Relaxed structures from a DFT study of gaseous NiH2; name: nickel dihydride

They can include metastable forms and fragments. An ion may have rearranged or come apart. Learned potentials proposed many of the starting structures.

The neutral form of NiH2 (2 H and 1 Ni atoms, triplet), relaxed in ωB97X-D3(BJ):
3
pbc="F F F"
Ni -0.254 0.236 -0.219
H -0.661 -1.248 -0.195
H 0.915 1.012 0.414

The cation of NiH2 (2 H and 1 Ni atoms, charge +1, doublet), relaxed in ωB97X-D3(BJ):
3
pbc="F F F"
Ni -0.734 0.685 -0.601
H 0.14 -0.653 0.224
H 0.594 -0.032 0.377

The anion of NiH2 (2 H and 1 Ni atoms, charge -1, doublet), relaxed in ωB97X-D3(BJ):
3
pbc="F F F"
Ni -0.002 0.001 -0.002
H -0.793 -1.357 -0.213
H 0.795 1.356 0.216
